Relaxed structures from a DFT study of Cr on Rh's site at the 1/2⟨110⟩ edge dislocation in Rh (Fm-3m)

They can include metastable forms and reference structures, such as a clean host or a free molecule. Learned potentials proposed many of the starting structures, and made any amorphous part.

The defect in the dipole's cell (CrRh743, net moment 0.3 μB), relaxed in PBEsol with the first 502 atoms held:
744
Lattice="41.6992 0 0 0.0692 26.1953 2.3156 0 0 9.2623" pbc="T T T"
Rh 16.78 1.034 0.742
Rh 36.153 1.019 0.745
Rh 14 1.176 0.719
Rh 11.214 1.309 0.691
Rh 22.491 7.32 0.716
Rh 25.157 7.276 0.715
Rh 27.825 7.275 0.715
Rh 30.493 7.317 0.715
Rh 19.832 7.403 0.717
Rh 33.156 7.396 0.716
Rh 17.188 7.516 0.725
Rh 35.806 7.503 0.72
Rh 38.43 7.634 0.739
Rh 25.084 0.738 0.801
Rh 27.861 0.737 0.801
Rh 22.314 0.795 0.788
Rh 30.628 0.792 0.788
Rh 19.55 0.901 0.766
Rh 33.389 0.894 0.767
Rh 14.578 7.658 0.751
Rh 12.017 7.824 0.811
Rh 41.007 7.792 0.788
Rh 1.848 7.905 0.868
Rh 4.384 7.889 0.949
Rh 9.481 7.899 0.9
Rh 6.939 7.875 0.963
Rh 7.033 3.547 1.344
Rh 12.718 3.399 1.441
Rh 1.308 3.503 1.411
Rh 9.903 3.521 1.391
Rh 4.162 3.551 1.354
Rh 23.942 16.073 1.432
Rh 26.51 16.068 1.42
Rh 29.078 16.066 1.433
Rh 23.738 2.932 1.529
Rh 26.478 2.904 1.532
Rh 29.216 2.93 1.529
Rh 20.998 3.008 1.517
Rh 31.953 3.004 1.519
Rh 18.252 3.119 1.499
Rh 34.696 3.109 1.502
Rh 37.447 3.234 1.481
Rh 15.493 3.253 1.474
Rh 40.213 3.371 1.452
Rh 21.224 9.548 1.485
Rh 23.859 9.484 1.477
Rh 26.498 9.463 1.474
Rh 29.138 9.481 1.477
Rh 31.776 9.541 1.483
Rh 18.597 9.649 1.496
Rh 34.407 9.638 1.492
Rh 15.987 9.783 1.515
Rh 37.022 9.764 1.509
Rh 13.395 9.936 1.548
Rh 21.361 16.123 1.467
Rh 31.661 16.115 1.47
Rh 34.248 16.243 1.51
Rh 18.775 16.253 1.508
Rh 16.181 16.405 1.539
Rh 10.809 10.058 1.59
Rh 13.569 16.535 1.557
Rh 5.607 5.671 1.94
Rh 2.731 5.662 2.002
Rh 8.459 5.662 1.965
Rh 11.401 5.601 2.108
Rh 25.235 18.293 2.093
Rh 27.79 18.286 2.097
Rh 16.992 5.339 2.244
Rh 35.967 5.327 2.25
Rh 14.24 5.472 2.208
Rh 38.702 5.452 2.223
Rh 41.498 5.583 2.156
Rh 22.575 11.704 2.241
Rh 25.194 11.664 2.229
Rh 27.812 11.662 2.229
Rh 30.432 11.698 2.241
Rh 22.695 18.273 2.163
Rh 30.329 18.262 2.172
Rh 20.159 18.365 2.249
Rh 22.426 5.138 2.272
Rh 25.132 5.09 2.277
Rh 27.836 5.09 2.277
Rh 30.541 5.136 2.273
Rh 19.714 5.225 2.262
Rh 33.25 5.219 2.264
Rh 19.958 11.789 2.258
Rh 33.052 11.78 2.257
Rh 17.351 11.916 2.278
Rh 35.662 11.901 2.276
Rh 14.754 12.065 2.305
Rh 12.157 12.201 2.336
Rh 32.866 18.359 2.256
Rh 17.592 18.531 2.305
Rh 14.976 18.669 2.328
Rh 18.145 25.012 2.33
Rh 34.92 25 2.33
Rh 15.367 25.154 2.306
Rh 12.598 25.284 2.283
Rh 23.721 24.787 2.385
Rh 26.539 24.764 2.396
Rh 29.353 24.784 2.384
Rh 20.931 24.876 2.357
Rh 32.139 24.871 2.355
Rh 15.391 1.105 3.046
Rh 37.538 1.086 3.05
Rh 12.607 1.247 3.021
Rh 9.82 1.358 2.991
Rh 23.824 7.293 3.031
Rh 26.491 7.27 3.03
Rh 29.16 7.291 3.031
Rh 21.16 7.357 3.032
Rh 31.826 7.352 3.031
Rh 34.484 7.447 3.033
Rh 18.507 7.456 3.035
Rh 15.878 7.583 3.05
Rh 37.122 7.566 3.042
Rh 21.312 13.932 3.018
Rh 23.912 13.874 2.99
Rh 26.507 13.86 2.98
Rh 29.102 13.869 2.991
Rh 31.704 13.924 3.019
Rh 34.305 14.039 3.05
Rh 26.473 0.73 3.118
Rh 20.932 0.843 3.093
Rh 23.698 0.76 3.112
Rh 29.246 0.758 3.112
Rh 32.009 0.839 3.093
Rh 18.166 0.966 3.069
Rh 34.77 0.955 3.071
Rh 13.291 7.742 3.093
Rh 39.725 7.71 3.074
Rh 0.58 7.864 3.14
Rh 18.713 14.05 3.051
Rh 16.117 14.2 3.079
Rh 13.514 14.338 3.102
Rh 16.527 20.783 3.133
Rh 13.798 20.905 3.111
Rh 3.115 7.908 3.229
Rh 10.748 7.88 3.169
Rh 19.302 20.645 3.183
Rh 33.753 20.635 3.176
Rh 5.66 7.875 3.282
Rh 8.213 7.888 3.255
Rh 22.202 20.537 3.324
Rh 30.872 20.53 3.307
Rh 25.11 20.503 3.421
Rh 27.954 20.499 3.417
Rh 2.727 3.541 3.696
Rh 5.598 3.55 3.658
Rh 8.47 3.543 3.677
Rh 11.318 3.47 3.736
Rh 25.227 16.07 3.738
Rh 27.792 16.065 3.739
Rh 25.108 2.911 3.847
Rh 27.847 2.91 3.847
Rh 22.369 2.965 3.84
Rh 30.584 2.962 3.841
Rh 19.627 3.06 3.824
Rh 33.324 3.054 3.827
Rh 16.875 3.184 3.803
Rh 36.07 3.17 3.808
Rh 14.108 3.325 3.774
Rh 38.828 3.302 3.783
Rh 41.604 3.441 3.75
Rh 22.541 9.511 3.796
Rh 25.179 9.468 3.791
Rh 27.818 9.467 3.79
Rh 30.457 9.506 3.795
Rh 19.909 9.594 3.805
Rh 33.093 9.586 3.803
Rh 17.29 9.713 3.82
Rh 35.717 9.698 3.815
Rh 38.323 9.835 3.837
Rh 14.689 9.859 3.846
Rh 22.653 16.088 3.763
Rh 30.368 16.08 3.765
Rh 20.069 16.18 3.804
Rh 32.954 16.171 3.806
Rh 17.48 16.331 3.841
Rh 12.102 10.006 3.884
Rh 9.517 10.087 3.924
Rh 14.877 16.474 3.865
Rh 20.824 22.717 3.941
Rh 32.239 22.713 3.938
Rh 18.038 22.864 3.904
Rh 15.274 23.003 3.876
Rh 23.664 22.631 3.999
Rh 26.537 22.621 4.026
Rh 29.408 22.625 3.994
Rh 9.921 5.642 4.338
Rh 4.181 5.672 4.271
Rh 7.027 5.668 4.258
Rh 1.252 5.631 4.398
Rh 23.962 18.278 4.437
Rh 26.513 18.297 4.4
Rh 29.061 18.266 4.444
Rh 15.623 5.404 4.545
Rh 12.839 5.542 4.488
Rh 40.089 5.519 4.515
Rh 26.503 11.659 4.543
Rh 21.428 18.301 4.524
Rh 31.596 18.293 4.532
Rh 23.779 5.109 4.591
Rh 26.484 5.084 4.593
Rh 29.188 5.107 4.591
Rh 21.071 5.178 4.583
Rh 31.895 5.173 4.585
Rh 18.355 5.279 4.57
Rh 34.607 5.27 4.573
Rh 37.33 5.388 4.554
Rh 21.266 11.741 4.565
Rh 23.885 11.679 4.55
Rh 29.122 11.675 4.55
Rh 31.743 11.733 4.564
Rh 18.653 11.848 4.583
Rh 34.359 11.836 4.581
Rh 16.052 11.989 4.606
Rh 13.456 12.138 4.636
Rh 18.882 18.449 4.597
Rh 16.289 18.604 4.635
Rh 16.755 25.083 4.633
Rh 13.981 25.221 4.61
Rh 22.324 24.823 4.688
Rh 25.126 24.769 4.709
Rh 27.951 24.767 4.708
Rh 30.748 24.82 4.686
Rh 19.538 24.941 4.658
Rh 33.53 24.933 4.658
Rh 11.214 1.309 5.322
Rh 22.491 7.32 5.347
Rh 25.157 7.276 5.346
Rh 27.825 7.275 5.346
Rh 30.493 7.317 5.347
Rh 19.832 7.403 5.348
Rh 33.156 7.396 5.347
Rh 22.613 13.896 5.318
Rh 25.21 13.864 5.298
Rh 27.803 13.86 5.298
Rh 30.403 13.889 5.319
Rh 20.012 13.984 5.35
Rh 25.084 0.738 5.432
Rh 27.861 0.737 5.432
Rh 22.314 0.795 5.419
Rh 30.628 0.792 5.419
Rh 19.55 0.901 5.397
Rh 33.389 0.894 5.398
Rh 16.78 1.034 5.373
Rh 36.153 1.019 5.376
Rh 14 1.176 5.35
Rh 17.188 7.516 5.356
Rh 35.806 7.503 5.351
Rh 38.43 7.634 5.37
Rh 14.578 7.658 5.382
Rh 12.017 7.824 5.443
Rh 41.007 7.792 5.419
Rh 33.005 13.975 5.351
Rh 17.415 14.124 5.381
Rh 14.817 14.272 5.407
Rh 15.16 20.847 5.436
Rh 1.848 7.905 5.5
Rh 9.481 7.899 5.531
Rh 32.336 20.574 5.542
Rh 17.906 20.715 5.468
Rh 4.384 7.889 5.58
Rh 6.939 7.875 5.594
Rh 20.728 20.582 5.555
Rh 23.672 20.511 5.707
Rh 26.531 20.5 5.743
Rh 29.397 20.505 5.696
Rh 1.308 3.503 6.042
Rh 7.033 3.547 5.975
Rh 9.903 3.521 6.022
Rh 4.162 3.551 5.985
Rh 20.998 3.008 6.148
Rh 18.252 3.119 6.13
Rh 34.696 3.109 6.133
Rh 37.447 3.234 6.112
Rh 15.493 3.252 6.105
Rh 12.718 3.399 6.072
Rh 40.213 3.371 6.083
Rh 21.224 9.548 6.116
Rh 23.859 9.484 6.108
Rh 26.498 9.463 6.105
Rh 29.138 9.481 6.108
Rh 31.776 9.541 6.114
Rh 18.597 9.649 6.127
Rh 34.407 9.638 6.123
Rh 15.987 9.783 6.147
Rh 37.022 9.764 6.14
Rh 21.361 16.123 6.098
Rh 23.942 16.073 6.063
Rh 26.51 16.068 6.051
Rh 29.078 16.066 6.064
Rh 31.661 16.115 6.101
Rh 34.248 16.243 6.141
Rh 18.775 16.253 6.139
Rh 23.738 2.932 6.16
Rh 26.478 2.904 6.163
Rh 29.216 2.93 6.161
Rh 31.953 3.004 6.15
Rh 13.395 9.936 6.179
Rh 10.809 10.058 6.221
Rh 16.181 16.405 6.17
Rh 13.569 16.535 6.188
Rh 19.427 22.79 6.237
Rh 33.633 22.782 6.235
Rh 16.654 22.935 6.205
Rh 13.897 23.066 6.181
Rh 25.101 22.624 6.336
Rh 27.972 22.62 6.333
Rh 22.235 22.659 6.284
Rh 30.832 22.655 6.279
Rh 2.731 5.662 6.633
Rh 5.607 5.671 6.571
Rh 8.459 5.662 6.597
Rh 11.401 5.601 6.739
Rh 25.235 18.293 6.724
Rh 27.79 18.286 6.728
Rh 14.24 5.472 6.839
Rh 41.498 5.583 6.787
Rh 22.695 18.273 6.794
Rh 30.329 18.262 6.803
Rh 22.426 5.138 6.903
Rh 25.132 5.09 6.908
Rh 27.836 5.09 6.908
Rh 30.541 5.136 6.904
Rh 19.714 5.225 6.893
Rh 33.25 5.219 6.895
Rh 16.992 5.339 6.875
Rh 35.967 5.327 6.881
Rh 38.702 5.452 6.854
Rh 22.575 11.704 6.872
Rh 25.194 11.664 6.86
Rh 27.812 11.662 6.861
Rh 30.432 11.698 6.872
Rh 19.958 11.789 6.889
Rh 33.052 11.78 6.888
Rh 17.351 11.916 6.909
Rh 35.662 11.901 6.907
Rh 14.754 12.065 6.936
Rh 20.159 18.365 6.88
Rh 32.866 18.359 6.887
Rh 17.592 18.531 6.936
Rh 15.367 25.154 6.937
Rh 12.598 25.284 6.914
Rh 12.157 12.201 6.967
Rh 14.976 18.669 6.959
Rh 23.721 24.787 7.016
Rh 26.539 24.764 7.027
Rh 29.353 24.784 7.015
Rh 20.931 24.876 6.988
Rh 32.139 24.871 6.986
Rh 18.145 25.012 6.961
Rh 34.92 25 6.961
Rh 9.82 1.358 7.622
Rh 21.312 13.932 7.649
Rh 23.912 13.874 7.621
Rh 26.507 13.86 7.611
Rh 29.102 13.869 7.622
Rh 31.704 13.924 7.65
Rh 26.473 0.73 7.749
Rh 20.932 0.843 7.724
Rh 23.698 0.76 7.743
Rh 29.246 0.758 7.742
Rh 32.009 0.839 7.724
Rh 18.166 0.966 7.7
Rh 34.77 0.955 7.702
Rh 15.391 1.105 7.677
Rh 37.538 1.086 7.681
Rh 12.607 1.247 7.652
Rh 23.824 7.293 7.662
Rh 26.491 7.27 7.661
Rh 29.16 7.291 7.662
Rh 21.16 7.357 7.663
Rh 31.826 7.352 7.662
Rh 34.484 7.447 7.663
Rh 18.507 7.456 7.666
Rh 15.878 7.583 7.681
Rh 37.122 7.566 7.673
Rh 13.291 7.742 7.723
Rh 39.725 7.71 7.705
Rh 34.305 14.039 7.682
Rh 18.713 14.05 7.682
Rh 16.117 14.2 7.711
Rh 13.514 14.338 7.733
Rh 13.798 20.905 7.742
Rh 0.58 7.864 7.771
Rh 10.748 7.88 7.8
Rh 19.302 20.645 7.814
Rh 33.753 20.635 7.808
Rh 16.527 20.783 7.764
Rh 3.115 7.909 7.86
Rh 5.66 7.875 7.913
Rh 8.213 7.888 7.885
Rh 30.872 20.53 7.938
Rh 22.202 20.537 7.955
Rh 27.955 20.499 8.048
Rh 25.11 20.503 8.052
Rh 2.727 3.541 8.327
Rh 5.598 3.55 8.288
Rh 8.47 3.543 8.308
Rh 16.874 3.183 8.434
Rh 36.07 3.17 8.439
Rh 14.108 3.325 8.405
Rh 38.828 3.302 8.414
Rh 41.604 3.441 8.381
Rh 11.318 3.469 8.366
Rh 22.541 9.511 8.427
Rh 25.179 9.468 8.421
Rh 27.818 9.467 8.421
Rh 30.457 9.506 8.426
Rh 19.909 9.594 8.436
Rh 33.093 9.586 8.434
Rh 35.717 9.698 8.446
Rh 22.653 16.088 8.394
Rh 25.227 16.07 8.369
Rh 27.792 16.065 8.37
Rh 30.368 16.08 8.396
Rh 20.069 16.18 8.434
Rh 32.954 16.171 8.437
Rh 25.108 2.911 8.478
Rh 27.847 2.91 8.478
Rh 22.369 2.965 8.471
Rh 30.584 2.962 8.472
Rh 19.627 3.06 8.455
Rh 33.324 3.054 8.457
Rh 17.29 9.713 8.451
Rh 38.323 9.835 8.468
Rh 14.689 9.859 8.477
Rh 12.102 10.006 8.515
Rh 17.48 16.331 8.471
Rh 14.877 16.474 8.496
Rh 18.038 22.864 8.535
Rh 15.274 23.003 8.507
Rh 9.517 10.087 8.555
Rh 23.664 22.631 8.631
Rh 29.408 22.625 8.625
Rh 20.824 22.717 8.572
Rh 32.239 22.713 8.569
Rh 26.537 22.621 8.657
Rh 4.181 5.672 8.902
Rh 7.027 5.668 8.889
Rh 1.251 5.631 9.029
Rh 9.921 5.642 8.969
Rh 26.513 18.297 9.031
Rh 12.839 5.542 9.119
Rh 40.089 5.519 9.145
Rh 23.962 18.278 9.068
Rh 29.061 18.266 9.075
Rh 23.779 5.109 9.221
Rh 26.484 5.084 9.224
Rh 29.188 5.107 9.222
Rh 21.071 5.178 9.214
Rh 31.895 5.173 9.216
Rh 18.355 5.279 9.201
Rh 34.607 5.27 9.204
Rh 15.623 5.404 9.176
Rh 37.33 5.388 9.185
Rh 21.266 11.741 9.196
Rh 23.885 11.679 9.181
Rh 26.503 11.659 9.174
Rh 29.122 11.675 9.181
Rh 31.743 11.733 9.195
Rh 18.653 11.848 9.214
Rh 34.359 11.836 9.212
Rh 16.052 11.989 9.237
Rh 21.428 18.301 9.155
Rh 31.596 18.293 9.163
Rh 18.882 18.449 9.228
Rh 13.981 25.221 9.241
Rh 13.456 12.138 9.266
Rh 16.289 18.604 9.266
Rh 22.324 24.823 9.319
Rh 25.126 24.769 9.34
Rh 27.95 24.767 9.339
Rh 30.748 24.82 9.317
Rh 19.538 24.941 9.289
Rh 33.53 24.933 9.288
Rh 16.755 25.083 9.264
Rh 22.613 13.896 9.949
Rh 25.21 13.864 9.928
Rh 27.803 13.861 9.929
Rh 30.403 13.889 9.95
Rh 20.012 13.984 9.981
Rh 33.005 13.975 9.982
Rh 17.415 14.124 10.012
Rh 14.817 14.272 10.038
Rh 17.906 20.715 10.099
Rh 15.16 20.847 10.066
Rh 20.728 20.582 10.186
Rh 32.336 20.574 10.173
Rh 23.673 20.511 10.338
Rh 29.397 20.505 10.327
Rh 26.531 20.5 10.374
Rh 16.654 22.935 10.836
Rh 13.897 23.066 10.812
Rh 22.235 22.659 10.915
Rh 30.833 22.655 10.91
Rh 19.427 22.79 10.867
Rh 33.633 22.782 10.866
Rh 25.101 22.624 10.966
Rh 27.972 22.619 10.964
Rh 38.926 1.153 0.724
Rh 0.007 1.285 0.7
Rh 2.791 1.379 0.672
Rh 5.6 1.407 0.656
Rh 8.421 1.389 0.664
Rh 39.621 9.912 1.538
Rh 36.846 16.39 1.54
Rh 0.509 10.043 1.576
Rh 3.093 10.105 1.612
Rh 5.662 10.102 1.631
Rh 8.228 10.101 1.623
Rh 39.462 16.521 1.559
Rh 0.392 16.622 1.571
Rh 10.939 16.633 1.567
Rh 3.026 16.687 1.57
Rh 5.661 16.711 1.58
Rh 8.3 16.694 1.576
Rh 38.263 12.043 2.299
Rh 40.862 12.182 2.328
Rh 35.439 18.519 2.308
Rh 38.059 18.653 2.329
Rh 12.329 18.78 2.334
Rh 40.711 18.763 2.339
Rh 6.995 18.897 2.34
Rh 9.667 18.858 2.335
Rh 37.694 25.135 2.309
Rh 40.46 25.261 2.288
Rh 1.52 25.367 2.267
Rh 4.286 25.429 2.252
Rh 7.061 25.435 2.25
Rh 9.833 25.385 2.261
Rh 1.766 12.275 2.36
Rh 4.364 12.31 2.383
Rh 6.958 12.309 2.386
Rh 9.556 12.281 2.368
Rh 1.686 18.846 2.369
Rh 4.315 18.892 2.368
Rh 40.315 1.221 3.028
Rh 1.398 1.338 3.001
Rh 4.191 1.4 2.978
Rh 7.013 1.404 2.972
Rh 36.904 14.183 3.077
Rh 39.508 14.32 3.098
Rh 0.42 14.421 3.114
Rh 10.9 14.44 3.119
Rh 3.044 14.5 3.133
Rh 5.665 14.506 3.138
Rh 8.28 14.498 3.134
Rh 36.522 20.767 3.131
Rh 39.25 20.885 3.113
Rh 0.262 20.986 3.1
Rh 2.967 21.027 3.114
Rh 11.082 21.004 3.098
Rh 5.669 21.085 3.09
Rh 8.372 21.065 3.093
Rh 35.546 16.318 3.842
Rh 1.571 23.193 3.844
Rh 9.781 23.215 3.842
Rh 4.301 23.25 3.837
Rh 7.039 23.26 3.836
Rh 40.915 9.983 3.872
Rh 1.802 10.085 3.912
Rh 4.379 10.107 3.941
Rh 6.945 10.101 3.946
Rh 38.151 16.457 3.865
Rh 12.255 16.589 3.878
Rh 40.778 16.576 3.879
Rh 1.723 16.689 3.895
Rh 4.328 16.735 3.9
Rh 6.978 16.708 3.892
Rh 9.621 16.667 3.887
Rh 35.019 22.852 3.903
Rh 37.779 22.985 3.878
Rh 12.523 23.124 3.855
Rh 40.53 23.102 3.859
Rh 36.964 11.971 4.602
Rh 39.563 12.116 4.629
Rh 34.149 18.441 4.602
Rh 36.746 18.589 4.638
Rh 13.652 18.728 4.647
Rh 39.376 18.711 4.65
Rh 36.308 25.068 4.634
Rh 39.077 25.2 4.613
Rh 0.141 25.318 4.591
Rh 11.216 25.34 4.586
Rh 2.902 25.401 4.572
Rh 5.672 25.439 4.564
Rh 8.449 25.417 4.569
Rh 0.464 12.236 4.66
Rh 10.856 12.248 4.668
Rh 3.066 12.304 4.689
Rh 5.661 12.312 4.703
Rh 8.255 12.3 4.695
Rh 0.374 18.811 4.652
Rh 10.998 18.823 4.65
Cr 3 18.874 4.651
Rh 5.628 18.901 4.652
Rh 8.339 18.883 4.651
Rh 0.007 1.284 5.331
Rh 2.791 1.377 5.305
Rh 5.601 1.407 5.287
Rh 8.419 1.387 5.295
Rh 38.928 1.151 5.354
Rh 35.605 14.11 5.38
Rh 38.205 14.254 5.404
Rh 12.208 14.395 5.426
Rh 40.816 14.381 5.422
Rh 1.735 14.472 5.438
Rh 9.589 14.474 5.443
Rh 37.888 20.829 5.435
Rh 40.612 20.937 5.419
Rh 1.638 20.996 5.4
Rh 4.297 21.046 5.396
Rh 9.727 21.041 5.409
Rh 12.439 20.958 5.419
Rh 7.015 21.08 5.405
Rh 4.351 14.514 5.45
Rh 6.969 14.512 5.452
Rh 35.146 20.703 5.464
Rh 39.62 9.91 6.168
Rh 0.509 10.044 6.207
Rh 3.093 10.104 6.245
Rh 36.846 16.39 6.171
Rh 39.461 16.521 6.187
Rh 0.39 16.621 6.198
Rh 10.939 16.633 6.198
Rh 3.026 16.717 6.182
Rh 5.663 16.709 6.208
Rh 8.301 16.694 6.204
Rh 36.401 22.92 6.205
Rh 39.155 23.046 6.182
Rh 0.194 23.16 6.167
Rh 2.936 23.228 6.152
Rh 8.411 23.244 6.153
Rh 11.152 23.174 6.163
Rh 5.678 23.272 6.151
Rh 5.663 10.103 6.262
Rh 8.229 10.099 6.254
Rh 38.263 12.043 6.93
Rh 35.439 18.519 6.94
Rh 1.685 18.847 6.935
Rh 4.314 18.893 6.934
Rh 37.693 25.135 6.94
Rh 40.459 25.261 6.918
Rh 1.521 25.366 6.896
Rh 4.285 25.428 6.882
Rh 7.061 25.435 6.881
Rh 9.834 25.385 6.892
Rh 40.862 12.182 6.959
Rh 1.765 12.275 6.99
Rh 4.365 12.31 7.013
Rh 6.958 12.309 7.017
Rh 9.555 12.281 6.999
Rh 38.058 18.653 6.962
Rh 12.329 18.78 6.965
Rh 40.711 18.764 6.963
Rh 6.995 18.898 6.964
Rh 9.667 18.858 6.967
Rh 1.397 1.339 7.632
Rh 4.191 1.401 7.608
Rh 7.014 1.403 7.604
Rh 40.315 1.22 7.66
Rh 36.904 14.183 7.708
Rh 39.508 14.32 7.729
Rh 0.425 14.431 7.746
Rh 39.252 20.886 7.741
Rh 0.266 20.984 7.726
Rh 11.083 21.004 7.729
Rh 2.967 21.055 7.727
Rh 5.666 21.083 7.716
Rh 8.37 21.066 7.721
Rh 10.899 14.441 7.75
Rh 3.044 14.486 7.766
Rh 5.661 14.515 7.769
Rh 8.28 14.497 7.764
Rh 36.522 20.767 7.762
Rh 40.915 9.983 8.502
Rh 1.802 10.085 8.543
Rh 35.545 16.318 8.473
Rh 38.15 16.458 8.497
Rh 12.256 16.589 8.509
Rh 40.774 16.576 8.509
Rh 1.709 16.662 8.514
Rh 4.343 16.707 8.52
Rh 6.981 16.707 8.522
Rh 9.621 16.668 8.518
Rh 35.019 22.852 8.534
Rh 37.78 22.985 8.508
Rh 12.523 23.124 8.487
Rh 40.528 23.102 8.489
Rh 1.567 23.196 8.471
Rh 9.781 23.214 8.472
Rh 4.304 23.253 8.464
Rh 7.041 23.261 8.467
Rh 4.38 10.106 8.572
Rh 6.945 10.101 8.576
Rh 36.964 11.971 9.233
Rh 34.145 18.441 9.233
Rh 39.077 25.199 9.245
Rh 0.141 25.318 9.223
Rh 11.216 25.34 9.218
Rh 2.901 25.404 9.204
Rh 5.673 25.439 9.196
Rh 8.449 25.417 9.201
Rh 39.562 12.116 9.259
Rh 0.464 12.237 9.29
Rh 10.856 12.249 9.299
Rh 3.066 12.299 9.32
Rh 5.662 12.313 9.334
Rh 8.256 12.301 9.326
Rh 36.742 18.589 9.269
Rh 13.656 18.728 9.279
Rh 39.379 18.711 9.281
Rh 0.329 18.808 9.283
Rh 11.001 18.823 9.282
Rh 3 18.874 9.283
Rh 5.674 18.901 9.282
Rh 8.335 18.883 9.282
Rh 36.308 25.068 9.266
Rh 35.605 14.111 10.011
Rh 38.205 14.254 10.035
Rh 1.617 21.021 10.044
Rh 9.727 21.04 10.04
Rh 4.317 21.072 10.04
Rh 7.019 21.081 10.037
Rh 12.208 14.395 10.057
Rh 40.814 14.38 10.054
Rh 1.733 14.468 10.073
Rh 4.354 14.51 10.086
Rh 6.971 14.511 10.084
Rh 9.59 14.475 10.074
Rh 35.146 20.702 10.095
Rh 37.887 20.829 10.066
Rh 40.608 20.938 10.052
Rh 12.439 20.958 10.05
Rh 36.402 22.92 10.836
Rh 39.155 23.046 10.814
Rh 0.202 23.153 10.798
Rh 2.936 23.239 10.779
Rh 8.411 23.244 10.785
Rh 11.151 23.174 10.794
Rh 5.67 23.264 10.783
